Relaxed surfaces of Sr6Sn2NH (Fm-3m)

Miller indices refer to the conventional cell with roughly a = 10.4 Å. A slab's termination, or an adsorbate's site, needn't be the most stable one. Unless it was free, the lattice is the bulk crystal's, which may come from another functional.

A (111) slab (6 H, 6 N, 12 Sn and 36 Sr atoms), relaxed in r2SCAN:
60
Lattice="7.4108 0 0 0 12.836 0 0 0 33.5528" pbc="T T F"
H 0 4.276 8.13
Sr 0 2.16 9.22
Sr 1.83 5.334 9.22
Sr 5.581 5.334 9.22
Sn 3.705 2.076 9.414
Sr 3.705 8.52 9.363
Sn 0 8.616 9.401
Sr 1.823 11.785 9.382
Sr 5.588 11.785 9.382
N 3.705 6.428 10.611
N 0 12.824 10.65
Sr 3.705 4.342 12.113
Sr 1.772 1.071 12.179
Sr 5.639 1.071 12.179
Sr 1.906 7.411 12.175
Sr 5.505 7.411 12.175
Sn 3.705 10.686 12.238
Sr 0 10.781 12.234
Sn 0 4.285 12.251
H 3.705 2.143 13.77
H 0 8.552 13.777
Sn 0 0 15.256
Sr 1.791 3.262 15.311
Sr 5.62 3.262 15.311
Sr 0 6.344 15.333
Sn 3.705 6.42 15.254
Sr 1.923 9.646 15.331
Sr 5.488 9.646 15.331
Sr 3.705 12.751 15.299
N 0 4.279 16.776
N 3.705 10.697 16.776
Sr 0 2.214 18.22
Sr 1.791 5.295 18.241
Sr 5.62 5.295 18.241
Sr 1.923 11.747 18.222
Sr 5.488 11.747 18.222
Sn 3.705 2.137 18.299
Sn 0 8.558 18.296
Sr 3.705 8.642 18.254
H 0 0.006 19.775
H 3.705 6.414 19.782
Sn 0 4.272 21.302
Sr 0 10.612 21.318
Sn 3.705 10.707 21.314
Sr 1.906 1.146 21.378
Sr 5.505 1.146 21.378
Sr 3.705 4.216 21.439
Sr 1.772 7.486 21.373
Sr 5.639 7.486 21.373
N 3.705 2.129 22.942
N 0 8.569 22.903
Sn 3.705 6.481 24.139
Sr 3.705 0.037 24.19
Sr 1.823 9.608 24.171
Sr 5.588 9.608 24.171
Sn 0 12.777 24.152
Sr 1.83 3.223 24.333
Sr 5.581 3.223 24.333
Sr 0 6.397 24.333
H 0 4.282 25.423

A (111) slab (3 H, 3 N, 6 Sn and 18 Sr atoms), relaxed in r2SCAN with the first 15 atoms held:
30
Lattice="7.4108 0 0 -3.7054 6.418 0 0 0 32.0401" pbc="T T F"
Sr 1.785 1.031 12.183
Sr 5.626 1.031 12.183
Sn 0 4.279 12.238
Sr 3.705 4.357 12.183
H 3.705 2.139 13.751
Sn 0 0 15.264
Sr -1.785 3.248 15.319
Sr 1.785 3.248 15.319
Sr 0 6.34 15.319
N 0 4.279 16.776
Sr 0 2.217 18.234
Sr -1.785 5.309 18.234
Sr 1.785 5.309 18.234
Sn 3.705 2.139 18.289
H 0 0 19.802
H 0 4.279 8.178
Sr 0 2.16 9.28
Sr -1.835 5.338 9.28
Sr 1.835 5.338 9.28
Sn 3.705 2.139 9.482
N 0 0 10.671
Sr 1.919 1.108 21.358
Sr 5.492 1.108 21.358
Sr 3.705 4.202 21.358
Sn 0 4.279 21.383
N 3.705 2.139 22.935
Sn 0 0 24.179
Sr 3.705 0.032 24.248
Sr 1.88 3.193 24.248
Sr 5.531 3.193 24.248

A (110) slab (3 H, 3 N, 6 Sn and 18 Sr atoms), relaxed in r2SCAN:
30
Lattice="7.4108 0 0 0 10.4805 0 0 0 26.3814" pbc="T T F"
Sr 1.952 0 7.918
Sr 5.459 0 7.918
N 0 0 9.351
Sn 3.705 2.428 9.62
Sr 0 2.665 9.565
Sr 0 7.815 9.565
Sn 3.705 8.053 9.62
H 0 5.24 9.824
Sr 1.761 0 11.336
Sr 5.649 0 11.336
Sr 1.971 5.24 11.331
Sr 5.44 5.24 11.331
H 3.705 0 13.191
Sn 0 2.608 13.191
Sr 3.705 2.724 13.191
N 3.705 5.24 13.191
Sr 3.705 7.756 13.191
Sn 0 7.872 13.191
Sr 1.761 0 15.045
Sr 5.649 0 15.045
Sr 1.971 5.24 15.05
Sr 5.44 5.24 15.05
H 0 5.24 16.557
Sn 3.705 2.428 16.761
Sr 0 2.665 16.816
Sr 0 7.815 16.816
Sn 3.705 8.053 16.761
N 0 0 17.03
Sr 1.952 0 18.464
Sr 5.459 0 18.464

A (100) slab (3 H, 3 N, 6 Sn and 18 Sr atoms), relaxed in r2SCAN with the first 10 atoms held:
30
Lattice="7.4108 0 0 0 7.4108 0 0 0 28.596" pbc="T T F"
H 0 0 12.94
Sr 1.92 1.92 12.94
Sr 5.491 1.92 12.94
N 3.705 3.705 12.94
Sr 1.92 5.491 12.94
Sr 5.491 5.491 12.94
Sr 3.705 3.705 15.465
Sn 3.705 0 15.56
Sn 0 3.705 15.56
Sr 0 0 15.656
Sr 1.753 1.753 7.684
Sr 5.658 1.753 7.684
Sr 1.753 5.658 7.684
Sr 5.658 5.658 7.684
H 3.705 3.705 7.837
N 0 0 7.86
Sn 3.705 0 10.234
Sn 0 3.705 10.234
Sr 0 0 10.271
Sr 3.705 3.705 10.39
N 0 0 18.174
Sr 1.782 1.782 18.206
Sr 5.628 1.782 18.206
H 3.705 3.705 18.196
Sr 1.782 5.628 18.206
Sr 5.628 5.628 18.206
Sn 3.705 0 20.493
Sn 0 3.705 20.493
Sr 0 0 20.866
Sr 3.705 3.705 21.136

A (331) slab (5 H, 5 N, 10 Sn and 30 Sr atoms), relaxed in r2SCAN with the first 19 atoms held:
50
Lattice="7.4108 0 0 3.7054 16.1516 0 0 0 28.4929" pbc="T T F"
Sn 7.411 3.4 12.443
Sr 3.705 3.493 12.421
Sr 5.626 11.492 12.509
Sr 9.196 11.492 12.509
H 3.705 0.85 13.044
Sr 1.92 6.36 13.58
Sr 5.491 6.36 13.58
Sn 3.705 14.451 13.645
Sr 7.411 14.359 13.667
N 7.411 11.901 14.246
Sn 3.705 9.351 14.848
Sr 7.411 9.444 14.826
Sr 1.785 1.291 14.913
Sr 5.626 1.291 14.913
H 7.411 6.801 15.449
Sn 3.705 4.25 16.05
Sr 5.626 12.311 15.984
Sr 9.196 12.311 15.984
Sr 7.411 4.158 16.072
Sr 5.667 15.775 7.937
Sr 9.155 15.775 7.937
H 7.411 4.925 8.676
Sr 7.411 2.574 8.884
Sn 3.705 2.427 9.013
N 3.705 16.073 9.315
Sr 1.824 5.562 10.105
Sr 5.587 5.562 10.105
Sr 3.705 13.546 10.125
Sn 7.411 13.825 10.138
H 3.705 11.143 10.99
Sr 1.754 0.412 11.256
Sr 5.657 0.412 11.256
Sr 3.705 8.555 11.366
Sn 7.411 8.36 11.495
N 3.705 5.999 11.781
N 7.411 1.655 16.753
Sn 7.411 15.493 17.069
Sr 1.939 7.287 17.216
Sr 5.472 7.287 17.216
Sr 3.705 15.218 17.152
H 3.705 12.657 17.517
Sr 1.83 2.087 18.319
Sr 5.581 2.087 18.319
Sn 7.411 9.95 18.39
Sr 3.705 10.272 18.402
N 3.705 7.67 19.16
Sn 7.411 5.138 19.517
Sr 3.705 5.191 19.51
Sr 5.646 8.014 20.602
Sr 9.175 8.014 20.602
